Relaxed point defects in BaCa7Cu8N8 (I-4m2)

Each is one defect in a periodic cell, named by the atoms that it adds and removes. Nearby atoms may have rearranged, and its site needn't be the most stable one. Unless it was free, the lattice is the bulk crystal's, which may come from another functional.

N in place of one Ca atom (Ba4Ca27Cu32N33, charge -2, atomic moments summing to 0.6 μB), loosely relaxed in r2SCAN:
96
Lattice="-7.371 -7.371 0 7.371 -7.371 0 0 0 13.8874" pbc="T T T"
Ca 3.695 -7.358 0.03
N 1.809 -10.488 1.432
N 1.668 -3.681 1.619
Cu -5.197 -5.861 1.745
Cu -1.981 -5.531 1.744
N -1.956 -3.683 1.685
Cu 1.919 -1.944 1.716
Cu 5.429 -9.213 1.759
N -1.899 -7.381 1.833
N 5.478 -7.367 1.849
N 2.007 -7.161 1.848
Cu 1.842 -5.419 1.829
Cu -1.96 -9.24 1.856
N -5.457 -7.579 1.933
Cu 5.424 -5.503 1.87
N -2.068 -11.06 1.961
N 1.763 -11.592 2.117
Cu 1.81 -8.885 2.121
Ca -0.096 -10.992 3.418
Ca 3.671 -11.04 3.433
Ca -0.081 -3.666 3.418
Ca -3.643 -7.43 3.485
Ca -0.068 -7.278 3.491
Ca 3.738 -7.291 3.487
Ca 3.554 -3.674 3.48
Ca -0.005 -0.006 3.47
Cu 1.795 -9.133 5.005
Cu -1.87 -9.153 5.13
Cu 5.498 -9.15 5.094
N -3.725 -9.132 5.142
N 3.652 -9.097 5.096
Cu -5.558 -5.568 5.126
N -3.707 -5.602 5.064
Cu 1.807 -5.551 5.139
N 3.66 -5.581 5.139
Cu -1.866 -5.544 5.136
Cu 5.516 -5.548 5.129
N -0.021 -12.869 5.189
Cu -5.575 -9.159 5.153
N -0.03 -5.48 5.214
N -0.039 -1.841 5.193
N -0.036 -9.186 5.252
Ba 3.635 -11.035 6.931
Ca -3.713 -7.36 6.896
Ca -0.016 -7.368 6.92
Ca 3.661 -7.364 6.903
Ca 7.343 -7.353 6.906
Ca -0.009 -11.042 6.976
Ca -0.018 -3.673 6.969
Ba 3.673 -3.679 6.982
N -5.53 -7.393 8.571
N -1.888 -7.366 8.582
N 1.853 -7.368 8.59
N 5.484 -7.385 8.589
Cu -1.833 -5.531 8.707
Cu 1.796 -5.535 8.74
Cu 1.776 -1.853 8.733
Cu -1.832 -1.846 8.723
Cu -1.812 -12.916 8.771
Cu 1.776 -12.924 8.757
N -1.756 -11.062 8.81
N 1.741 -11.066 8.787
Cu -1.809 -9.207 8.773
Cu 1.785 -9.207 8.789
N -1.765 -3.689 8.797
N 1.727 -3.694 8.838
Ca -0.015 -7.262 10.295
Ca -0.016 -0.115 10.299
Ca -0.003 -11.071 10.434
Ca -3.698 -7.395 10.366
Ca 3.677 -7.374 10.394
Ca -3.684 -3.699 10.43
Ca -0.019 -3.696 10.452
Ca 3.667 -3.707 10.461
N -0.002 -13.041 11.697
N -0.005 -9.085 11.665
Cu -1.834 -9.213 11.883
Cu 1.829 -9.212 11.867
Cu -5.54 -5.544 11.893
Cu 5.54 -5.545 11.922
N -3.679 -9.234 12.121
N 3.661 -9.211 12.145
Cu 5.505 -9.225 12.072
N -3.693 -5.588 12.083
Cu -1.849 -5.539 12.072
N -0.004 -5.468 12.091
Cu 1.845 -5.528 12.078
N -0.015 -1.928 12.087
Cu 1.839 -1.869 12.071
N 3.695 -5.561 12.155
Ca 3.53 -11.109 13.815
Ca -3.624 -7.451 13.848
Ca -0.084 -3.701 13.84
Ba 0.01 -14.568 13.868
Ca -3.585 -11.076 13.881
Ba 0.027 -7.596 13.869

N in place of one Cu atom (Ba4Ca28Cu31N33, charge -2), loosely relaxed in r2SCAN:
96
Lattice="-7.371 -7.371 0 7.371 -7.371 0 0 0 13.8874" pbc="T T T"
Ca 3.608 -11.125 0.009
Ca 3.658 -3.7 0.009
Ba 0.051 -7.403 0.05
Ca 3.723 -7.398 0.068
Ca -3.745 -7.346 0.142
Ba -7.225 -7.247 0.137
N 1.692 -10.73 1.434
N 1.783 -3.792 1.648
N 1.801 -12.063 1.736
N -1.861 -11.079 1.681
N -1.886 -3.717 1.676
Cu -1.882 -9.242 1.838
Cu 5.44 -9.248 1.832
Cu -1.871 -5.544 1.831
Cu 5.444 -5.541 1.84
N -5.402 -7.617 1.913
N -1.908 -7.389 1.89
N 5.492 -7.391 1.883
N 1.958 -7.317 1.885
Cu 1.945 -5.54 1.907
Cu 1.9 -2.008 1.852
Cu 2.005 -9.102 2.042
Ca 3.537 -11.195 3.305
Ca -3.685 -11.055 3.422
Ca 0.079 -11.14 3.354
Ca -0.023 -3.696 3.443
Ca -7.269 -7.368 3.463
Ca -3.714 -7.371 3.454
Ca 0.004 -7.384 3.512
Ca 3.737 -7.372 3.495
Cu 1.843 -9.204 5.014
Cu -5.53 -9.2 5.111
Cu -1.826 -9.198 5.092
Cu 5.538 -9.195 5.07
N -3.676 -9.133 5.109
N 3.694 -9.114 5.135
N -3.69 -5.618 5.093
Cu -1.841 -5.56 5.122
Cu 1.839 -5.555 5.107
N 3.693 -5.603 5.109
Cu 5.545 -5.559 5.122
N 0.005 -12.908 5.232
Cu -5.534 -5.568 5.191
N -0.001 -5.527 5.242
N 0.004 -1.86 5.238
N 0.008 -9.225 5.255
Ca 0.001 -11.055 6.949
Ca -3.682 -7.376 6.901
Ca 0.004 -7.381 6.933
Ca 3.682 -7.374 6.906
Ba -3.669 -3.679 6.93
Ca -0.007 -0.018 6.931
Ca 0.001 -3.691 6.981
Ba 3.688 -3.688 6.957
N -5.519 -7.379 8.634
N -1.853 -7.376 8.635
N 1.85 -7.374 8.637
N 5.509 -7.378 8.639
Cu -1.81 -12.912 8.778
Cu 1.811 -12.912 8.775
N -1.759 -11.061 8.811
N 1.762 -11.059 8.796
Cu -1.811 -9.211 8.774
Cu 1.81 -9.21 8.781
Cu -1.803 -5.539 8.782
Cu 1.797 -5.539 8.793
N -1.741 -3.689 8.831
Cu -1.804 -1.841 8.781
Cu 1.801 -1.84 8.787
N 1.75 -3.69 8.85
Ca 0 -11.048 10.395
Ca -3.684 -7.385 10.422
Ca -0.006 -7.373 10.385
Ca 3.682 -7.383 10.417
Ca -0.008 -0.011 10.396
Ca -3.672 -3.685 10.455
Ca -0.004 -3.67 10.458
Ca 3.685 -3.687 10.47
Cu -1.847 -12.889 12.021
Cu 1.849 -12.876 11.957
N 0 -12.832 11.956
N -0.007 -9.297 12.012
Cu 1.847 -9.253 12.028
N -0.002 -5.459 12.048
Cu -1.855 -9.238 12.051
N -3.691 -5.553 12.147
Cu -1.851 -5.518 12.054
Cu 1.847 -5.513 12.051
N -0.001 -1.883 12.082
Cu 1.844 -1.854 12.074
Cu -1.844 -1.847 12.098
N -3.689 -9.211 12.168
N 3.683 -9.223 12.166
N 3.687 -5.551 12.163
Ca -0.048 -11.106 13.812
Ca -0.03 -3.67 13.879

N in place of one Cu atom (Ba4Ca28Cu31N33, charge -1, atomic moments summing to 0.7 μB), loosely relaxed in r2SCAN:
96
Lattice="-7.371 -7.371 0 7.371 -7.371 0 0 0 13.8874" pbc="T T T"
Ba 0.033 -7.381 0.027
Ca 3.742 -7.377 0.04
Ca 3.663 -3.699 0.008
Ca -3.725 -7.381 0.121
Ba -7.212 -7.244 0.127
N 1.795 -10.838 1.414
N -1.841 -11.063 1.685
N 1.784 -3.838 1.662
N -1.921 -3.699 1.688
N 1.658 -12.097 1.835
Cu -1.865 -9.227 1.838
Cu 5.487 -9.23 1.831
N 2.008 -7.383 1.838
Cu -1.876 -5.529 1.834
Cu 5.471 -5.527 1.843
Cu 1.906 -2.04 1.838
N -5.372 -7.654 1.893
N -1.9 -7.371 1.896
N 5.507 -7.378 1.887
Cu 1.922 -5.59 1.891
Cu 1.897 -9.152 2.019
Ca 3.554 -11.17 3.362
Ca 0.04 -11.111 3.437
Ca 3.683 -3.693 3.426
Ca -7.248 -7.361 3.467
Ca -3.708 -7.383 3.458
Ca -0.005 -7.382 3.526
Ca 3.741 -7.38 3.483
Ca -0.022 -3.697 3.46
Cu 1.837 -9.202 5.017
Cu -5.532 -9.2 5.112
Cu -1.832 -9.194 5.106
Cu 5.537 -9.194 5.067
N -3.679 -9.141 5.107
N 3.688 -9.147 5.09
N -3.696 -5.612 5.084
Cu -1.846 -5.569 5.127
Cu 1.834 -5.569 5.104
N 3.686 -5.616 5.099
Cu 5.539 -5.574 5.127
N -0.001 -12.899 5.238
Cu -5.539 -5.572 5.197
N -0.005 -5.525 5.233
N 0.001 -1.854 5.22
N 0.004 -9.222 5.262
Ba 3.702 -11.037 6.936
Ca -3.69 -7.381 6.909
Ca -0.002 -7.375 6.94
Ca 3.677 -7.388 6.903
Ca -0.01 -0.015 6.933
Ca -0.005 -11.055 6.967
Ca -0.002 -3.688 6.98
Ba 3.68 -3.689 6.959
N -5.524 -7.375 8.642
N -1.856 -7.371 8.637
N 1.848 -7.37 8.643
N 5.506 -7.373 8.635
Cu -1.811 -12.908 8.78
Cu 1.806 -12.907 8.776
N -1.759 -11.057 8.814
N 1.757 -11.054 8.795
Cu -1.812 -9.207 8.775
Cu 1.805 -9.206 8.781
Cu -1.805 -5.534 8.781
Cu 1.794 -5.534 8.794
N -1.742 -3.684 8.825
N 1.746 -3.685 8.845
Cu -1.804 -1.835 8.78
Cu 1.798 -1.836 8.785
Ca -0.001 -11.04 10.398
Ca -3.686 -7.383 10.417
Ca -0.007 -7.367 10.38
Ca 3.683 -7.376 10.41
Ca 7.363 -7.374 10.398
Ca -3.678 -3.679 10.437
Ca -3.686 -11.054 10.465
Ca -0.005 -3.66 10.453
Cu -1.845 -12.883 12.027
Cu 1.852 -12.866 11.964
N 0.003 -12.813 11.976
N -0.004 -9.286 12.022
Cu 1.848 -9.243 12.037
Cu -1.851 -5.508 12.048
Cu 1.848 -5.504 12.046
N -0.002 -5.445 12.044
Cu -1.853 -9.236 12.053
N 0.001 -1.872 12.087
Cu 1.845 -1.859 12.072
Cu -1.84 -1.846 12.089
N -3.687 -9.21 12.174
N 3.686 -9.215 12.168
N -3.69 -5.548 12.157
N 3.688 -5.543 12.167
Ca -0.047 -11.084 13.791
Ca -3.688 -3.718 13.826
Ca -0.024 -3.664 13.873

Ba in place of one N atom (Ba5Ca28Cu32N31, charge +1), loosely relaxed in r2SCAN:
96
Lattice="-7.371 -7.371 0 7.371 -7.371 0 0 0 13.8874" pbc="T T T"
Ba -7.279 -7.375 0.029
Cu -5.129 -9.339 1.5
N 1.941 -7.372 1.545
Cu -5.131 -5.401 1.485
Cu 1.835 -5.544 1.65
N -1.852 -3.652 1.649
N -1.855 -11.088 1.654
N 1.734 -10.997 1.706
Cu 1.833 -9.2 1.651
N 1.741 -3.747 1.699
Cu -1.983 -9.233 1.775
Cu -1.982 -5.507 1.773
Cu 5.444 -9.199 1.856
N -1.839 -7.37 1.908
Cu 5.444 -5.543 1.858
N 5.449 -7.371 2.187
Ba -6.67 -7.357 3.185
Ca 3.283 -7.371 3.329
Ca 3.643 -11.062 3.366
Ca 0.014 -10.993 3.381
Ca -3.559 -7.37 3.428
Ca -0.025 -7.369 3.446
Ca 0.022 -3.747 3.374
Ca 3.647 -3.682 3.369
Ca 5.579 -7.397 4.558
Cu -1.806 -9.266 5.114
Cu 1.899 -9.236 5.132
N -3.676 -9.133 5.081
N 3.798 -9.056 5.058
N 3.79 -5.7 5.062
N -3.678 -5.607 5.079
Cu -1.808 -5.457 5.113
Cu 1.895 -5.509 5.134
N -0.013 -12.926 5.226
Cu 1.854 -12.79 5.217
Cu -1.804 -12.38 5.241
N 0.054 -9.201 5.194
N 0.051 -5.537 5.194
Cu -1.794 -2.407 5.235
Cu 1.855 -1.946 5.211
N -0.012 -1.815 5.22
Ca -3.631 -7.368 6.896
Ca 0.015 -7.37 6.91
Ba -3.685 -11.052 7.005
Ca 0.055 -11.006 7.027
Ca -7.239 -7.37 7.018
Ca 3.614 -7.373 6.984
Ba -3.685 -3.69 7.009
Ca 0.06 -3.735 7.03
N 5.547 -7.371 8.537
N -5.449 -7.37 8.644
N -1.819 -7.37 8.597
N 1.857 -7.37 8.643
Cu -1.727 -12.911 8.729
Cu -1.725 -1.831 8.731
Cu 1.823 -12.905 8.781
N -1.724 -11.06 8.819
N 1.776 -11.054 8.837
Cu -1.727 -9.207 8.77
Cu 1.798 -9.204 8.8
Cu -1.726 -5.533 8.771
Cu 1.801 -5.536 8.799
N -1.722 -3.681 8.82
N 1.781 -3.686 8.838
Cu 1.825 -1.836 8.781
Ca -3.646 -11.075 10.427
Ca 0.031 -11.112 10.431
Ca -7.326 -7.37 10.395
Ca -3.64 -7.37 10.36
Ca 0.026 -7.37 10.359
Ca 3.723 -7.37 10.385
Ca -3.647 -3.665 10.427
Ca 0.033 -3.63 10.43
Cu -1.809 -12.905 12.043
Cu -1.801 -9.29 11.972
N 0.043 -9.331 11.987
Cu 1.883 -9.263 12.012
N -3.628 -5.519 12.047
Cu 1.884 -5.478 12.012
Cu -1.8 -5.45 11.973
N 0.043 -5.411 11.986
Cu -1.809 -1.837 12.039
N 0.041 -12.897 12.058
Cu -5.468 -9.253 12.068
N -3.629 -9.22 12.05
N 3.725 -9.184 12.109
N 3.725 -5.557 12.11
Cu -5.468 -5.488 12.074
N 0.041 -1.845 12.057
Ca -3.622 -11.092 13.797
Ca -0.005 -11.065 13.837
Ca -3.56 -7.37 13.807
Ba -0.081 -7.372 13.8
Ca 3.727 -7.371 13.828
Ca -0.002 -3.676 13.834
Ca -3.62 -3.648 13.795

Ba in place of one N atom (Ba5Ca28Cu32N31, charge +3), relaxed in r2SCAN:
96
Lattice="-7.371 -7.371 0 7.371 -7.371 0 0 0 13.8874" pbc="T T T"
Ca 3.652 -11.075 0.006
Ba -0.058 -7.371 0.048
Ba 7.326 -7.372 0.025
Ca 3.652 -3.667 0.007
Ca -3.707 -7.372 0.088
Ca 3.66 -7.371 0.065
N -1.867 -11.062 1.689
N 1.791 -11.056 1.663
N -1.867 -3.681 1.689
N 1.791 -3.687 1.664
Cu 1.863 -9.218 1.824
Cu -5.518 -5.52 1.846
Cu 1.862 -5.525 1.824
Cu 1.853 -1.852 1.846
Cu -1.919 -9.233 1.95
Cu 5.43 -9.219 1.855
N -5.488 -7.372 1.85
N 1.945 -7.372 1.867
N 5.417 -7.371 1.917
Cu -1.919 -5.51 1.95
Cu 5.43 -5.524 1.855
N -1.933 -7.371 1.991
Ca 0.007 -11.096 3.379
Ca 3.607 -10.992 3.38
Ca -3.781 -7.372 3.432
Ca 3.607 -3.751 3.38
Ca 0.006 -3.647 3.38
Ca 0.063 -7.372 3.456
Ca 3.661 -7.372 3.514
Ca 7.326 -7.371 3.493
Cu -1.853 -9.615 4.818
Cu -1.853 -5.13 4.82
Cu 1.815 -12.835 4.995
Cu 1.815 -1.908 4.994
Cu -1.881 -12.85 5.11
Cu 1.777 -9.22 5.13
N -3.661 -9.103 5.083
N 3.631 -9.14 5.139
N -3.661 -5.641 5.084
N 3.631 -5.605 5.139
Cu 1.777 -5.525 5.13
Cu -1.882 -1.893 5.11
N -0.015 -12.888 5.228
N -0.015 -1.853 5.228
N -0.093 -9.102 5.295
N -0.093 -5.641 5.296
Ca -1.863 -7.373 5.938
Ca 7.053 -7.371 6.861
Ca -0.027 -11.061 7.01
Ba 3.598 -11.082 6.987
Ca 3.705 -7.372 6.975
Ca -0.027 -3.682 7.01
Ba 3.598 -3.662 6.984
Ba -4.396 -7.372 7.143
Ca 0.488 -7.372 7.09
N -1.804 -7.372 8.349
Cu -1.789 -9.181 8.717
N 5.472 -7.372 8.661
Cu -1.789 -5.563 8.718
Cu -1.821 -12.889 8.792
N -1.805 -11.032 8.812
N 1.964 -7.372 8.821
N -1.804 -3.711 8.813
Cu -1.821 -1.855 8.793
N 1.707 -11.112 8.877
N 1.708 -3.632 8.878
Cu 1.815 -9.244 8.958
Cu 1.816 -5.501 8.958
Cu 1.621 -12.946 9.183
Cu 1.62 -1.798 9.183
Ca -0.004 -7.372 10.436
Ca -3.687 -11.034 10.497
Ca -0.092 -11.024 10.472
Ca 3.692 -7.371 10.502
Ca 7.141 -7.372 10.535
Ca -3.687 -3.709 10.496
Ca -0.092 -3.721 10.473
Ca -3.603 -7.371 10.61
Cu 1.812 -12.884 11.97
Cu 1.811 -1.86 11.97
Cu -1.893 -12.827 12.088
N -0.041 -12.791 12.078
N -0.034 -9.263 12.051
Cu 1.818 -9.259 12.057
Cu -1.876 -9.242 12.077
Cu -1.875 -5.502 12.077
N -0.033 -5.482 12.051
Cu 1.819 -5.485 12.058
N -0.042 -1.953 12.078
Cu -1.893 -1.916 12.087
N -3.715 -9.183 12.22
N 3.651 -9.227 12.195
N -3.714 -5.559 12.22
N 3.652 -5.515 12.196
Ca -0.032 -11.048 13.863
Ca -0.033 -3.697 13.864

Ba in place of one N atom (Ba5Ca28Cu32N31, charge +2, atomic moments summing to 0.6 μB), loosely relaxed in r2SCAN:
96
Lattice="-7.371 -7.371 0 7.371 -7.371 0 0 0 13.8874" pbc="T T T"
Ca 3.656 -11.072 0.003
Ba 7.328 -7.372 0.018
Ca 3.657 -3.671 0.003
Ca -3.712 -7.371 0.089
Ba -0.059 -7.372 0.051
Ca 3.66 -7.371 0.068
N -1.862 -11.062 1.691
N 1.788 -11.055 1.663
N -1.862 -3.681 1.69
N 1.788 -3.689 1.663
Cu 1.844 -12.892 1.839
Cu 1.856 -9.218 1.822
N -5.494 -7.372 1.845
Cu 1.856 -5.526 1.822
Cu 1.844 -1.852 1.839
Cu 5.441 -9.218 1.857
N 1.939 -7.372 1.867
N 5.422 -7.372 1.911
Cu 5.442 -5.525 1.858
Cu -1.914 -9.233 1.953
N -1.934 -7.372 1.987
Cu -1.915 -5.51 1.952
Ca 0.011 -11.102 3.39
Ca 3.608 -10.999 3.386
Ca -3.781 -7.371 3.431
Ca 3.609 -3.745 3.385
Ca 0.01 -3.641 3.39
Ca 0.054 -7.372 3.465
Ca 3.664 -7.371 3.51
Ca 7.324 -7.371 3.502
Cu -1.85 -9.616 4.813
Cu -1.85 -5.126 4.814
Cu 1.824 -12.848 5.011
Cu 1.823 -1.895 5.01
Cu -1.875 -12.861 5.111
Cu 1.779 -9.218 5.125
N -3.656 -9.104 5.077
N 3.633 -9.139 5.132
N -3.655 -5.64 5.078
N 3.633 -5.604 5.132
Cu 1.778 -5.528 5.125
Cu -1.875 -1.881 5.111
N -0.011 -12.89 5.216
N -0.011 -1.851 5.217
N -0.092 -9.105 5.292
N -0.093 -5.639 5.292
Ca -1.9 -7.374 5.951
Ca 7.087 -7.37 6.905
Ca -0.025 -11.059 7.024
Ba 3.602 -11.072 6.985
Ca 3.72 -7.372 6.977
Ca -0.025 -3.685 7.024
Ba 3.601 -3.672 6.987
Ca 0.477 -7.372 7.091
Ba -4.427 -7.372 7.252
N -1.806 -7.372 8.353
Cu -1.809 -9.179 8.728
N 5.471 -7.372 8.661
Cu -1.808 -5.565 8.728
Cu -1.808 -12.89 8.8
N -1.804 -11.029 8.812
N 1.978 -7.372 8.812
N -1.804 -3.715 8.813
Cu -1.807 -1.854 8.8
N 1.726 -11.015 8.869
Cu 1.843 -9.201 8.937
Cu 1.843 -5.542 8.937
N 1.726 -3.728 8.869
Cu 1.605 -12.849 9.117
Cu 1.604 -1.895 9.116
Ca -0.007 -7.372 10.421
Ca -0.084 -11.012 10.467
Ca 3.709 -7.371 10.491
Ca 7.229 -7.371 10.471
Ca -3.695 -3.697 10.491
Ca -0.084 -3.733 10.468
Ca 3.676 -3.676 10.491
Ca -3.684 -7.371 10.601
Cu 1.801 -12.858 11.987
Cu 1.8 -1.886 11.986
Cu -1.894 -12.839 12.083
N -0.049 -12.792 12.089
N -0.042 -9.25 12.059
Cu -1.888 -9.236 12.076
Cu 1.813 -9.245 12.067
Cu -1.887 -5.508 12.076
N -0.041 -5.494 12.06
Cu 1.814 -5.499 12.067
N -0.05 -1.952 12.089
Cu -1.895 -1.904 12.083
N -3.725 -9.18 12.231
N 3.647 -9.214 12.206
N -3.724 -5.562 12.231
N 3.648 -5.528 12.207
Ca -0.038 -11.047 13.854
Ca -0.038 -3.697 13.854

Ba in place of one Cu atom (Ba5Ca28Cu31N32, charge +1), loosely relaxed in r2SCAN:
96
Lattice="-7.371 -7.371 0 7.371 -7.371 0 0 0 13.8874" pbc="T T T"
Ba -7.34 -7.4 0.007
Ba 0.05 -7.406 0.012
Ca 3.703 -7.323 0.025
N 1.495 -10.835 1.563
N -1.951 -11.062 1.708
N 1.748 -3.799 1.651
N -1.939 -3.687 1.711
Cu -1.878 -9.233 1.803
Cu 5.522 -9.213 1.774
Cu 1.9 -9.135 1.832
N -1.964 -7.373 1.834
Cu -1.692 -5.527 1.829
Cu 5.493 -5.526 1.818
Cu 1.83 -2.026 1.836
N -5.51 -7.632 1.94
N 5.469 -7.376 1.867
N 1.981 -7.341 1.897
Cu 1.913 -5.559 1.856
Ba -4.556 -5.454 1.88
Ca -0.07 -10.975 3.447
Ca -3.63 -7.643 3.529
Ca 0.016 -7.383 3.513
Ca 3.717 -7.332 3.499
Ca 0.003 -3.694 3.482
Ca 3.651 -3.738 3.453
Ca -0.015 -0.081 3.529
Ca 3.826 -10.709 3.581
N -3.726 -5.555 4.767
Cu -1.881 -5.579 5.01
Cu -5.55 -5.556 5.054
Cu 1.807 -5.581 5.119
N 3.67 -5.591 5.105
Cu 5.529 -5.555 5.111
N -0.001 -12.884 5.165
N -3.679 -9.203 5.213
Cu -1.829 -9.197 5.211
Cu 1.84 -9.089 5.207
N 3.704 -9.035 5.213
N -0.043 -5.525 5.208
Cu 1.836 -1.844 5.21
N 0.006 -9.201 5.255
Cu 5.557 -9.104 5.265
N 0.005 -1.866 5.274
Ca -3.696 -7.389 6.934
Ba -3.698 -3.745 6.929
Ca 0.013 -14.72 6.957
Ca 0.006 -11.05 6.976
Ca -0.029 -7.35 6.951
Ca 3.677 -7.329 6.956
Ca -0.023 -3.703 7
Ba 3.663 -3.742 7.01
N -5.507 -7.369 8.63
N -1.893 -7.369 8.649
N 1.826 -7.363 8.635
N 5.535 -7.366 8.653
Cu -1.743 -12.906 8.782
Cu 1.813 -12.908 8.777
N -1.723 -11.057 8.808
N 1.787 -11.058 8.804
Cu -1.805 -9.209 8.781
Cu 1.806 -9.202 8.772
Cu -1.831 -5.536 8.778
Cu 1.73 -5.533 8.797
N -1.795 -3.688 8.8
N 1.712 -3.683 8.849
Cu -1.813 -1.835 8.764
Cu 1.771 -1.837 8.793
Ca 0.025 -11.069 10.402
Ca 3.683 -11.057 10.432
Ca -7.365 -7.367 10.382
Ca -3.702 -7.37 10.397
Ca -0.029 -7.358 10.365
Ca 3.681 -7.347 10.383
Ca -0.046 -3.701 10.427
Ca 3.682 -3.711 10.429
Cu -1.854 -12.875 12.045
N -0.002 -12.82 12.045
Cu -1.852 -9.256 11.959
N -0.009 -9.265 11.963
Cu 1.838 -9.214 11.955
Cu 1.828 -5.5 12.025
N -0.008 -1.919 12.023
Cu 1.834 -1.918 12.005
Cu -1.845 -1.847 12.005
Cu 1.844 -12.843 12.115
N -3.691 -9.269 12.096
N 3.682 -9.136 12.083
Cu -1.88 -5.495 12.128
N -0.028 -5.467 12.054
N 3.674 -5.542 12.143
N -3.71 -5.534 12.367
Ca -0.142 -10.998 13.786
Ca 3.69 -10.796 13.759
Ca -3.594 -7.618 13.81
Ca -0.038 -3.705 13.84
Ca 3.622 -3.748 13.869

Ca in place of one N atom (Ba4Ca29Cu32N31, charge +1), loosely relaxed in r2SCAN:
96
Lattice="-7.371 -7.371 0 7.371 -7.371 0 0 0 13.8874" pbc="T T T"
Ba -0.07 -7.367 0.044
Ba -7.279 -7.367 0.08
Cu 1.931 -12.773 1.648
N -1.92 -11.045 1.647
N 1.695 -10.941 1.612
N 1.695 -3.802 1.611
N -1.919 -3.698 1.646
Cu 1.935 -9.174 1.652
N 2.144 -7.372 1.71
Cu 1.937 -5.569 1.651
Cu 1.913 -1.97 1.655
Cu 5.433 -9.229 1.775
Cu 5.432 -5.514 1.774
Cu -2 -9.205 1.859
N 5.518 -7.371 1.898
Cu -2.002 -5.539 1.859
N -1.957 -7.372 2.204
Ca -4.209 -7.372 3.169
Ca -0.02 -11.058 3.343
Ca 3.589 -11.049 3.348
Ca 0.435 -7.371 3.345
Ca -0.021 -3.686 3.345
Ca 3.588 -3.694 3.347
Ca 3.754 -7.372 3.451
Ca 7.255 -7.372 3.543
Ca -1.955 -7.372 4.535
N -3.654 -9.055 5.024
N -3.654 -5.689 5.025
Cu 1.828 -12.89 5.091
Cu -1.87 -12.803 5.108
Cu 1.783 -9.251 5.123
N -0.082 -9.116 5.123
N 3.634 -9.148 5.085
N -0.081 -5.627 5.123
N 3.635 -5.595 5.085
Cu 1.783 -5.491 5.122
Cu -1.871 -1.938 5.109
Cu 1.827 -1.853 5.09
N -0.016 -12.892 5.23
Cu -1.856 -9.746 5.202
Cu -1.856 -4.998 5.202
N -0.016 -1.849 5.232
Ca 3.661 -7.372 6.892
Ca 7.31 -7.37 6.943
Ca -0.03 -11.089 7.02
Ba 3.59 -11.052 6.985
Ca -3.857 -7.373 6.953
Ca 0.053 -7.37 6.972
Ca -0.03 -3.653 7.021
Ba 3.59 -3.687 6.987
N -1.909 -7.371 8.488
N -5.596 -7.371 8.644
N 1.841 -7.371 8.626
N 5.47 -7.371 8.601
Cu -1.825 -9.203 8.701
Cu -1.826 -5.539 8.7
Cu -1.833 -12.905 8.755
Cu 1.699 -12.906 8.811
N -1.807 -11.054 8.804
Cu 1.72 -9.204 8.792
Cu 1.72 -5.537 8.792
N -1.808 -3.688 8.804
Cu -1.834 -1.837 8.755
Cu 1.7 -1.835 8.811
N 1.69 -11.054 8.85
N 1.69 -3.687 8.85
Ca 3.655 -11.051 10.442
Ca -0.061 -11.046 10.438
Ca -3.719 -7.37 10.357
Ca -0.04 -7.371 10.369
Ca 3.66 -7.37 10.381
Ca 7.311 -7.371 10.401
Ca -0.061 -3.695 10.438
Ca 3.655 -3.691 10.442
Cu 1.829 -12.87 12.033
N -0.017 -12.836 12.036
Cu -1.869 -9.222 11.999
N -0.022 -9.247 12.03
Cu 1.831 -9.219 12.039
Cu -1.869 -5.521 12
N -0.022 -5.495 12.028
Cu 1.832 -5.523 12.039
N -0.017 -1.906 12.038
Cu 1.829 -1.871 12.031
N -3.699 -9.189 12.08
N 3.673 -9.217 12.116
Cu 5.512 -9.227 12.051
N -3.699 -5.552 12.079
N 3.673 -5.523 12.118
Cu 5.512 -5.514 12.051
Ca 3.65 -11.076 13.817
Ca -0.078 -11.029 13.813
Ca -3.706 -7.371 13.807
Ca 3.769 -7.371 13.837
Ca -0.079 -3.717 13.812
Ca 3.647 -3.664 13.818
